Relaxed structures from a DFT study of these cases:
- an O vacancy near the interface of amorphous HfO2 on amorphous In3GaZn2O8
- an O vacancy with added N near the interface of amorphous HfO2 on amorphous In3GaZn2O8

They can include metastable forms and reference structures, such as a clean host or a free molecule. Learned potentials proposed many of the starting structures, and made any amorphous part.

A periodic cell (Ga10Hf40In30NO159Zn20, charge +4, net moment 1 μB), relaxed in r2SCAN:
260
Lattice="11 0 0 0 11 0 0 0 26.6804" pbc="T T T"
In 1.763 9.241 0.294
O 4.412 5.716 0.356
O 5.13 10.968 0.511
Ga 0.868 4.069 0.74
O 3.512 8.242 0.75
In 9.66 1.815 0.948
O 10.544 5.379 0.908
Zn 5.115 1.844 1.06
O 0.45 7.767 1.146
O 7.029 5.28 1.439
Zn 6.951 7.375 1.435
O 7.466 9.641 1.498
O 8.899 7.334 1.608
In 9.666 9.385 1.807
O 0.616 2.596 1.904
O 0.752 10.187 1.941
In 1.911 0.935 2.013
O 1.981 5.027 1.987
In 4.894 9.491 1.978
In 3.694 6.483 2.12
Zn 7.261 0.387 2.302
In 8.92 5.25 2.317
O 3.608 2.14 2.391
Ga 0.783 6.436 2.415
O 9.282 0.398 2.486
O 6.431 2.243 2.51
Zn 5.939 4.1 2.465
O 9.176 3.186 2.731
O 5.424 7.594 2.767
O 3.176 10.395 2.974
Zn 3.051 3.766 3.271
O 2.165 7.287 3.355
O 4.616 5.003 3.501
O 5.831 10.677 3.567
O 10.57 5.861 3.668
Zn 4.325 0.878 3.792
In 1.612 9.212 3.751
Zn 7.806 2.405 3.897
In 0.01 3.406 3.929
O 10.341 9.08 3.916
O 0.745 1.284 4.248
O 7.967 5.638 4.215
In 10.026 0.118 4.512
In 5.826 6.601 4.623
In 9.306 7.366 4.638
O 1.875 3.84 4.797
O 8.073 0.663 4.91
O 7.354 8.091 4.902
In 6.686 9.925 5.335
O 3.622 1.376 5.465
O 7.087 3.096 5.581
O 9.814 3.651 5.621
Ga 8.126 4.65 5.81
O 3.927 6.923 5.791
O 1.908 9.221 5.834
In 2.626 5.291 6.082
In 1.636 1.327 6.169
O 6.387 5.521 6.279
O 10.758 0.089 6.543
O 9.994 7.891 6.54
O 4.821 9.707 6.465
Zn 5.494 3.59 6.622
Ga 3.422 8.476 6.609
In 7.676 1.448 6.841
Ga 4.346 0.462 6.896
Zn 0.33 9.219 6.969
O 7.491 10.395 7.229
O 3.792 4.083 7.26
O 0.993 5.596 7.317
O 5.659 1.605 7.455
O 8.847 5.233 7.518
In 10.651 3.994 7.575
O 2.765 0.406 7.821
O 0.871 2.313 7.927
Ga 9.226 7.009 7.899
O 9.077 2.299 8.058
Zn 6.409 6.159 8.051
O 2.932 8.158 8.449
O 6.343 4.158 8.531
In 10.376 0.658 8.556
O 7.628 7.558 8.634
Zn 1.421 6.678 8.861
In 6.927 9.518 9.003
O 0.463 9.738 8.955
In 4.408 4.419 9.256
O 10.457 7.084 9.333
Zn 5.534 1.458 9.443
Zn 2.13 2.189 9.376
In 8.095 3.663 9.427
In 2.694 10.061 9.419
O 5.053 10.547 9.585
O 5.405 6.424 9.746
O 8.871 10.165 9.723
O 2.775 5.503 9.796
O 4.003 2.51 9.921
O 10.09 4.272 9.876
Ga 10.206 8.855 10.148
O 7.188 1.975 10.241
In 3.724 7.34 10.514
O 10.315 1.268 10.554
O 2.242 0.631 10.678
Ga 9.771 5.901 10.845
O 1.586 7.212 11.066
O 6.516 9.014 11.08
In 8.39 0.688 11.223
O 1.58 3.126 11.18
O 7.934 5.144 11.155
In 6.88 6.978 11.253
O 9.025 7.611 11.287
O 3.434 9.218 11.39
Ga 5.097 10.153 11.539
Zn 0.682 0.248 11.661
In 1.971 5.101 11.736
In 10.629 2.989 11.77
O 10.847 9.495 11.835
In 3.485 2.001 11.956
O 3.805 4.093 12.233
O 5.406 0.923 12.266
O 10.769 5.217 12.318
O 4.988 6.777 12.465
Zn 7.602 3.887 12.613
O 8.775 2.452 12.659
In 1.373 8.314 12.777
In 9.022 8.797 13.048
O 8.087 10.683 13.018
O 0.086 1.192 13.219
Ga 4.747 5.147 13.31
O 2.8 0.752 13.534
O 5.24 9.803 13.546
O 2.045 6.295 13.609
O 7.497 7.512 13.695
O 6.316 4.339 13.847
Zn 5.655 7.968 13.912
O 10.562 7.747 13.966
Zn 9.407 1.057 14.122
O 1.308 3.335 14.072
Hf 6.26 0.465 14.199
Hf 0.037 5.874 14.331
Zn 3.537 10.117 14.391
N 0.124 3.647 14.525
O 2.238 8.697 14.649
Hf 1.412 1.226 14.858
O 5.176 1.975 15.128
O 4.159 5.269 15.088
O 8.002 0.645 15.348
O 10.59 2.651 15.339
O 9.311 5.431 15.302
Zn 7.822 6.699 15.401
Hf 3 6.917 15.445
O 4.775 7.979 15.644
O 0.273 10.745 15.564
Hf 5.695 3.939 15.832
O 1.2 6.041 16.021
O 5.682 10.708 16.054
O 2.868 10.849 16.147
O 2.399 2.352 16.252
O 7.446 2.935 16.41
O 6.652 5.556 16.497
Hf 9.213 3.884 16.616
Hf 1.277 9.632 16.819
Hf 4.264 1.201 16.87
O 7.621 7.987 16.936
Hf 5.755 8.948 17.167
Hf 7.782 0.985 17.306
O 4.523 3.415 17.377
O 2.493 7.838 17.351
O 10.731 8.196 17.431
O 0.13 4.198 17.604
O 9.407 10.742 17.736
Hf 2.034 3.323 17.923
Hf 0.815 6.513 17.984
O 9.285 2.202 18.11
O 5.926 1.298 18.245
O 8.701 4.903 18.164
Hf 6.985 6.097 18.421
Hf 8.966 8.822 18.354
O 5.306 7.439 18.465
O 4.424 9.952 18.451
O 7.149 10.034 18.453
O 1.255 10.654 18.515
O 3.329 1.843 18.691
O 2.237 5.162 18.823
O 0.869 2.16 19.103
Hf 10.469 0.58 19.27
O 5.991 4.779 19.355
Hf 5.205 2.982 19.48
Hf 10.119 3.735 19.5
O 8.31 7.252 19.52
Hf 3.644 8.188 19.478
O 10.703 5.875 19.614
O 1.512 7.677 19.747
O 10.033 9.473 19.979
Hf 5.905 10.727 20.03
Hf 2.489 0.68 20.153
O 6.83 2.387 20.463
O 4.511 1.046 20.727
O 9.802 1.977 20.672
O 8.689 4.525 20.684
O 3.641 6.602 20.743
Hf 1.568 5.747 20.8
O 2.689 9.713 20.76
O 5.061 9.068 20.88
O 0.598 0.192 21.032
O 0.502 3.973 21.081
O 4.284 3.694 21.163
Hf 9.289 6.362 21.203
Hf 0.678 9.076 21.249
O 7.351 10.63 21.341
O 2.278 1.919 21.755
O 0.134 6.974 21.922
Hf 7.513 3.438 21.968
O 8.027 7.627 22.116
Hf 0.273 2.108 22.151
Hf 4.457 5.489 22.291
O 6.461 5.175 22.389
O 2.298 5.617 22.64
Hf 3.914 9.121 22.642
Hf 4.157 2.144 22.685
Hf 8.205 9.541 22.692
O 1.976 8.562 22.847
O 10.226 9.392 22.804
O 4.213 0.02 23.118
O 8.912 5.38 23.073
O 6.221 2.334 23.217
O 8.957 2.603 23.235
O 4.851 7.371 23.286
O 0.605 0.662 23.741
O 4.083 4.032 23.659
O 0.482 3.242 23.83
Hf 7.294 6.586 23.836
Hf 1.388 6.881 23.919
O 7.293 8.651 24.291
O 8.645 10.931 24.251
Hf 9.768 4.2 24.547
O 3.235 1.813 24.568
Hf 7.546 1.697 24.681
Hf 10.519 10.235 24.73
O 6.159 0.189 24.918
O 10.961 5.896 24.932
O 3.776 9.179 24.866
O 5.783 5.779 25
O 2.84 6.304 25.117
Hf 4.156 0.104 25.277
Hf 1.211 1.874 25.294
O 0.612 8.493 25.267
O 8.069 3.514 25.448
O 8.437 6.258 25.506
Hf 3.902 4.298 25.633
Hf 4.534 7.371 25.629
Hf 7.297 9.897 26.11
O 10.886 0.538 26.227
O 10.624 3.105 26.194
O 9.31 9.144 26.232
O 5.345 3.113 26.334
O 2.205 3.49 26.29
Zn 6.796 4.668 26.314
Hf 10.058 7.106 26.381
O 2.427 0.293 26.528
O 7.958 0.963 26.637
O 6.081 8.276 26.588

A periodic cell (Ga10Hf40In30NO159Zn20, charge +3, net moment 2 μB), relaxed in r2SCAN:
260
Lattice="11 0 0 0 11 0 0 0 26.6804" pbc="T T T"
In 1.735 9.263 0.304
O 4.369 5.732 0.352
O 5.099 10.98 0.515
Ga 0.84 4.089 0.75
O 3.482 8.253 0.744
O 10.512 5.394 0.918
In 9.627 1.836 0.961
Zn 5.083 1.857 1.068
O 0.414 7.784 1.144
O 6.997 5.289 1.441
Zn 6.916 7.387 1.45
O 7.439 9.652 1.5
O 8.864 7.339 1.611
In 9.637 9.385 1.817
O 0.573 2.621 1.909
O 0.719 10.2 1.945
In 1.861 0.955 2.048
O 1.944 5.035 2.011
In 4.863 9.492 1.979
In 3.667 6.488 2.131
Zn 7.239 0.398 2.315
In 8.882 5.256 2.331
O 3.567 2.161 2.382
Ga 0.744 6.453 2.419
O 9.255 0.402 2.481
O 6.391 2.24 2.537
Zn 5.923 4.098 2.468
O 9.128 3.191 2.748
O 5.393 7.595 2.779
O 3.145 10.406 2.961
Zn 3.022 3.775 3.304
O 2.131 7.312 3.327
O 4.593 4.996 3.491
O 5.802 10.679 3.554
O 10.53 5.873 3.675
Zn 4.309 0.894 3.766
In 1.586 9.227 3.761
Zn 7.763 2.409 3.948
In 10.977 3.423 3.946
O 10.304 9.072 3.916
O 0.706 1.295 4.219
O 7.908 5.609 4.23
In 9.986 0.12 4.509
In 5.793 6.552 4.653
In 9.264 7.356 4.67
O 1.858 3.828 4.843
O 8.036 0.659 4.921
O 7.303 8.055 4.905
In 6.659 9.907 5.313
O 3.534 1.381 5.411
O 9.804 3.66 5.635
O 7.069 3.065 5.651
O 3.889 6.867 5.745
Ga 8.093 4.628 5.833
O 1.907 9.164 5.828
In 1.574 1.391 6.161
In 2.622 5.241 6.177
O 6.315 5.45 6.335
O 4.768 9.692 6.372
O 10.764 0.075 6.496
O 9.911 7.949 6.555
Ga 3.425 8.412 6.598
Ga 4.255 0.421 6.802
Zn 5.485 3.554 6.783
In 7.638 1.398 6.914
Zn 0.333 9.186 6.944
O 7.506 10.327 7.178
O 5.576 1.544 7.371
O 3.795 4.139 7.447
O 8.798 5.323 7.446
O 1.022 5.555 7.424
In 10.571 4.014 7.636
O 2.74 0.424 7.828
O 0.859 2.33 7.922
Ga 9.132 7.077 7.924
O 9.094 2.299 8.04
Zn 6.455 6.031 8.118
O 2.996 8.08 8.426
In 10.359 0.57 8.507
O 6.349 4.03 8.74
O 7.533 7.568 8.747
O 0.567 9.736 8.865
Zn 1.397 6.655 8.961
In 7.033 9.688 9.059
Zn 2.152 2.056 9.335
O 10.393 6.995 9.277
Zn 5.406 1.306 9.35
In 2.681 9.974 9.389
In 4.352 4.461 9.452
O 7.273 1.071 9.632
In 8.036 3.299 9.635
O 4.918 10.377 9.608
O 5.318 6.403 9.724
O 9.1 9.973 9.683
O 10.037 4.233 9.796
O 4.025 2.473 9.896
O 2.686 5.589 10.183
Ga 10.541 8.749 10.218
O 10.417 1.194 10.467
In 3.702 7.383 10.584
O 2.349 0.521 10.722
O 1.331 7.832 10.726
Ga 9.751 5.872 10.784
In 6.957 7.078 11.008
O 7.93 5.235 11.121
In 8.523 0.464 11.177
O 1.645 2.983 11.19
O 6.649 9.14 11.16
O 9.127 7.611 11.303
O 8.456 2.609 11.645
In 10.59 3.012 11.565
O 3.498 9.149 11.624
Ga 5.12 10.146 11.561
Zn 0.744 0.334 11.696
In 3.606 1.956 11.91
O 10.834 9.643 12.004
In 2.042 4.818 12.06
O 5.489 0.925 12.233
O 4.029 4.057 12.222
O 10.786 5.189 12.232
O 5.184 6.838 12.434
Zn 7.715 4.01 12.64
In 1.414 8.356 12.742
O 10.875 1.424 13.095
In 9.134 8.705 13.056
O 8.223 10.696 13.082
Ga 4.917 5.226 13.271
O 2.209 6.453 13.48
O 2.718 1.011 13.583
O 5.214 9.918 13.663
O 6.439 4.37 13.886
O 10.72 7.587 13.895
O 7.581 7.683 13.908
Zn 5.727 8.072 13.882
O 1.202 3.862 13.983
Hf 6.344 0.502 14.224
N 9.306 3.165 14.257
Hf 0.188 5.684 14.334
Zn 9.703 0.441 14.384
Zn 3.427 10.334 14.366
Hf 1.278 1.925 14.565
O 2.207 8.823 14.684
O 4.269 5.383 15.041
O 5.17 2.009 15.082
O 10.023 2.707 15.213
O 0.385 0.122 15.43
O 8.07 0.589 15.38
Hf 3.058 7.045 15.414
O 9.542 5.527 15.459
Zn 8.008 6.756 15.464
O 4.84 8.04 15.647
Hf 5.689 3.95 15.805
O 1.362 6.027 16.016
O 2.35 2.369 16.219
O 5.825 10.83 16.16
O 3.055 10.765 16.283
O 7.316 2.842 16.483
O 6.973 5.389 16.495
Hf 8.963 4 16.711
Hf 1.304 9.829 16.68
Hf 4.283 1.252 16.873
O 7.594 7.967 17.016
Hf 5.755 9.006 17.183
Hf 7.739 0.948 17.319
O 4.513 3.464 17.345
O 2.498 7.94 17.334
O 10.732 8.265 17.355
O 0.034 4.136 17.527
O 9.441 10.744 17.684
Hf 1.952 3.365 17.883
Hf 0.847 6.632 17.929
O 9.216 2.211 18.144
O 5.878 1.314 18.315
O 8.655 4.893 18.364
Hf 6.975 6.16 18.43
O 5.284 7.452 18.438
Hf 8.992 8.848 18.352
O 4.47 9.961 18.512
O 7.182 10.066 18.494
O 1.245 10.725 18.457
O 3.295 1.906 18.67
O 2.194 5.182 18.788
O 0.841 2.201 19.108
Hf 10.455 0.611 19.245
O 5.945 4.841 19.335
Hf 5.174 3.036 19.474
Hf 10.115 3.741 19.5
O 8.302 7.276 19.538
Hf 3.632 8.227 19.471
O 10.716 5.914 19.567
O 1.508 7.721 19.723
O 10.03 9.501 19.969
Hf 5.884 10.768 20.049
Hf 2.472 0.725 20.131
O 6.793 2.457 20.479
O 4.48 1.082 20.732
O 9.796 1.986 20.679
O 3.624 6.623 20.72
O 2.675 9.752 20.745
O 8.748 4.519 20.784
Hf 1.55 5.771 20.762
O 5.05 9.09 20.907
O 0.591 0.218 21.009
O 0.506 4.001 21.078
O 4.253 3.728 21.163
Hf 9.288 6.386 21.203
Hf 0.673 9.113 21.245
O 7.332 10.673 21.367
O 2.258 1.944 21.752
O 0.122 7.007 21.902
Hf 7.482 3.475 21.99
Hf 0.26 2.134 22.149
O 8.02 7.65 22.121
Hf 4.425 5.524 22.286
O 6.435 5.212 22.387
O 2.273 5.656 22.619
Hf 3.898 9.153 22.648
Hf 4.132 2.175 22.686
Hf 8.188 9.565 22.696
O 1.96 8.589 22.839
O 10.213 9.426 22.797
O 4.188 0.054 23.125
O 8.89 5.43 23.111
O 6.191 2.36 23.236
O 8.93 2.627 23.251
O 4.822 7.395 23.289
O 0.586 0.687 23.742
O 4.053 4.064 23.654
O 0.457 3.266 23.832
Hf 7.271 6.614 23.842
Hf 1.36 6.904 23.909
O 7.27 8.675 24.293
O 8.624 10.951 24.257
O 3.214 1.848 24.576
Hf 9.743 4.217 24.552
Hf 7.522 1.716 24.69
Hf 10.499 10.257 24.733
O 6.135 0.206 24.925
O 10.934 5.922 24.934
O 3.76 9.206 24.867
O 5.754 5.799 25.001
O 2.81 6.326 25.104
Hf 4.13 0.131 25.284
Hf 1.186 1.896 25.302
O 0.594 8.52 25.263
O 8.044 3.533 25.46
O 8.395 6.285 25.529
Hf 3.877 4.311 25.631
Hf 4.502 7.389 25.632
Hf 7.271 9.913 26.117
O 10.856 0.561 26.228
O 10.598 3.123 26.199
O 9.286 9.161 26.232
O 5.317 3.128 26.34
O 2.174 3.518 26.293
Zn 6.772 4.695 26.313
Hf 10.026 7.122 26.385
O 2.396 0.315 26.525
O 7.93 0.982 26.644
O 6.055 8.289 26.589

A periodic cell (Ga10Hf40In30NO159Zn20, charge +3), relaxed in r2SCAN:
260
Lattice="11 0 0 0 11 0 0 0 26.6804" pbc="T T T"
In 1.768 9.238 0.293
O 4.415 5.717 0.355
O 5.127 10.976 0.517
Ga 0.873 4.069 0.743
O 3.515 8.24 0.75
O 10.55 5.379 0.915
In 9.664 1.816 0.951
Zn 5.116 1.851 1.064
O 0.454 7.768 1.147
O 7.035 5.281 1.438
Zn 6.955 7.375 1.435
O 7.47 9.64 1.496
O 8.903 7.335 1.609
In 9.667 9.387 1.81
O 0.62 2.595 1.907
O 0.752 10.188 1.937
In 1.914 0.933 2.007
O 1.985 5.028 1.988
In 4.897 9.489 1.973
In 3.698 6.483 2.12
Zn 7.262 0.393 2.286
In 8.924 5.253 2.323
O 3.607 2.143 2.387
Ga 0.786 6.436 2.416
O 9.281 0.4 2.491
O 6.436 2.247 2.513
Zn 5.949 4.103 2.47
O 9.177 3.187 2.729
O 5.428 7.594 2.768
O 3.175 10.392 2.966
Zn 3.056 3.766 3.278
O 2.169 7.292 3.347
O 4.621 5.003 3.498
O 5.834 10.682 3.555
O 10.57 5.873 3.669
In 1.609 9.214 3.75
Zn 4.324 0.875 3.784
Zn 7.812 2.399 3.905
In 0.012 3.399 3.931
O 10.338 9.083 3.914
O 7.962 5.64 4.215
O 0.733 1.285 4.258
In 10.018 0.116 4.525
In 5.823 6.602 4.632
In 9.307 7.368 4.644
O 1.873 3.854 4.793
O 8.069 0.665 4.925
O 7.354 8.094 4.895
In 6.687 9.928 5.326
O 3.589 1.373 5.441
O 7.09 3.096 5.582
O 9.82 3.666 5.612
Ga 8.127 4.651 5.81
O 3.919 6.917 5.778
O 1.899 9.201 5.827
In 2.613 5.293 6.096
In 1.619 1.327 6.186
O 6.38 5.515 6.286
O 4.809 9.698 6.42
O 9.996 7.908 6.538
O 10.753 0.084 6.552
Zn 5.489 3.591 6.615
Ga 3.417 8.466 6.606
Ga 4.32 0.443 6.858
In 7.649 1.447 6.868
Zn 0.343 9.22 6.988
O 7.465 10.394 7.227
O 3.795 4.094 7.26
O 0.986 5.597 7.334
O 5.617 1.604 7.41
O 8.846 5.251 7.498
In 10.634 3.996 7.586
O 2.75 0.364 7.792
O 0.874 2.319 7.94
Ga 9.225 7.019 7.893
O 9.098 2.317 8.011
Zn 6.433 6.13 8.071
O 2.938 8.15 8.439
O 6.351 4.136 8.547
In 10.357 0.655 8.561
O 7.619 7.562 8.612
Zn 1.431 6.683 8.881
In 6.912 9.51 9.001
O 0.472 9.737 8.965
In 4.409 4.421 9.257
O 10.454 7.076 9.329
Zn 5.452 1.428 9.399
Zn 2.065 2.224 9.442
In 2.7 10.055 9.421
In 8.083 3.583 9.459
O 5.017 10.515 9.557
O 8.882 10.123 9.689
O 2.771 5.488 9.802
O 5.408 6.414 9.761
O 3.976 2.518 9.924
O 10.053 4.249 9.872
O 7.212 1.775 10.016
Ga 10.21 8.835 10.149
O 10.276 1.274 10.548
In 3.732 7.341 10.54
O 2.247 0.626 10.688
Ga 9.755 5.892 10.831
O 1.622 7.245 11.044
O 6.492 9.016 11.075
In 8.352 0.602 11.206
O 1.542 3.105 11.222
O 7.912 5.114 11.164
In 6.875 6.973 11.281
O 8.992 7.596 11.273
O 3.438 9.231 11.399
Ga 5.083 10.161 11.537
Zn 0.655 0.223 11.607
In 1.954 5.096 11.734
In 10.561 2.986 11.84
O 10.841 9.464 11.838
In 3.481 2.018 11.966
O 5.403 0.924 12.242
O 3.802 4.111 12.244
O 10.828 5.316 12.242
O 4.994 6.805 12.48
O 8.577 2.327 12.562
Zn 7.54 3.855 12.605
In 1.348 8.257 12.814
O 8.077 10.592 13.011
In 9.076 8.723 13.08
O 0.046 1.155 13.153
Ga 4.716 5.184 13.333
O 2.761 0.905 13.617
O 2.134 6.339 13.613
O 5.179 9.842 13.59
O 7.492 7.503 13.715
O 6.303 4.376 13.847
Zn 5.662 8.015 13.923
N 10.662 3.598 14.05
O 10.612 7.626 13.951
Zn 9.357 1.069 14.067
O 1.108 3.702 14.129
Hf 6.285 0.454 14.197
Hf 0.134 5.692 14.365
Zn 3.445 10.231 14.39
O 2.207 8.751 14.699
Hf 1.277 1.53 14.773
O 5.197 1.972 15.109
O 10.305 2.694 15.143
O 4.183 5.293 15.123
O 8.026 0.602 15.328
Zn 7.89 6.72 15.415
O 9.429 5.544 15.486
Hf 3.026 6.957 15.462
O 0.405 10.967 15.622
O 4.812 7.992 15.668
Hf 5.714 3.939 15.826
O 1.296 6.005 16.071
O 5.801 10.746 16.116
O 2.427 2.361 16.236
O 3.053 10.743 16.284
O 7.435 2.894 16.405
O 6.741 5.516 16.495
Hf 9.185 3.889 16.616
Hf 1.349 9.714 16.785
Hf 4.306 1.211 16.869
O 7.63 7.99 16.953
Hf 5.773 8.957 17.188
Hf 7.779 0.942 17.282
O 4.562 3.429 17.384
O 2.533 7.863 17.39
O 10.77 8.228 17.414
O 0.11 4.115 17.567
O 9.434 10.718 17.706
Hf 2.025 3.326 17.912
Hf 0.848 6.572 17.977
O 9.284 2.162 18.114
O 8.68 4.828 18.237
O 5.939 1.297 18.275
Hf 8.997 8.816 18.344
Hf 7.005 6.083 18.424
O 5.328 7.427 18.476
O 4.483 9.934 18.52
O 7.187 10.032 18.488
O 1.283 10.657 18.534
O 3.339 1.856 18.685
O 2.228 5.146 18.829
O 0.881 2.154 19.114
Hf 10.478 0.572 19.251
O 5.997 4.79 19.385
Hf 5.213 2.989 19.478
Hf 10.115 3.711 19.486
O 8.337 7.235 19.514
Hf 3.668 8.185 19.485
O 10.721 5.867 19.589
O 1.527 7.679 19.762
O 10.044 9.47 19.98
Hf 5.92 10.733 20.044
Hf 2.498 0.684 20.143
O 6.831 2.39 20.479
O 4.516 1.051 20.734
O 9.808 1.96 20.669
O 8.727 4.508 20.73
O 3.651 6.591 20.742
Hf 1.571 5.732 20.789
O 2.707 9.716 20.772
O 5.085 9.064 20.917
O 0.609 0.191 21.032
O 0.504 3.966 21.084
O 4.288 3.693 21.17
Hf 9.307 6.356 21.194
Hf 0.694 9.081 21.246
O 7.363 10.641 21.368
O 2.285 1.919 21.757
O 0.141 6.968 21.92
Hf 7.511 3.439 21.975
Hf 0.281 2.105 22.138
O 8.039 7.621 22.113
Hf 4.461 5.488 22.288
O 6.466 5.178 22.397
O 2.302 5.612 22.637
Hf 3.921 9.127 22.646
Hf 4.16 2.145 22.683
Hf 8.217 9.533 22.692
O 10.239 9.39 22.807
O 1.981 8.559 22.851
O 4.219 0.026 23.127
O 8.921 5.39 23.093
O 6.222 2.334 23.234
O 8.957 2.599 23.241
O 4.844 7.368 23.3
O 0.614 0.659 23.743
O 4.086 4.034 23.662
O 0.482 3.236 23.83
Hf 7.306 6.582 23.837
Hf 1.391 6.876 23.909
O 7.302 8.645 24.293
O 8.651 10.923 24.259
Hf 9.773 4.196 24.546
O 3.239 1.817 24.574
Hf 7.552 1.694 24.683
Hf 10.528 10.233 24.728
O 6.166 0.183 24.924
O 10.967 5.894 24.936
O 3.779 9.185 24.875
O 5.792 5.779 25.003
O 2.841 6.303 25.118
Hf 4.162 0.108 25.281
Hf 1.214 1.876 25.291
O 0.617 8.491 25.268
O 8.078 3.509 25.457
O 8.438 6.261 25.52
Hf 3.906 4.298 25.633
Hf 4.538 7.37 25.622
Hf 7.307 9.891 26.106
O 10.887 0.542 26.227
O 10.631 3.107 26.199
O 9.319 9.143 26.235
O 5.35 3.115 26.335
O 2.209 3.49 26.293
Zn 6.804 4.669 26.314
Hf 10.065 7.105 26.382
O 2.428 0.292 26.529
O 7.961 0.961 26.645
O 6.081 8.28 26.59
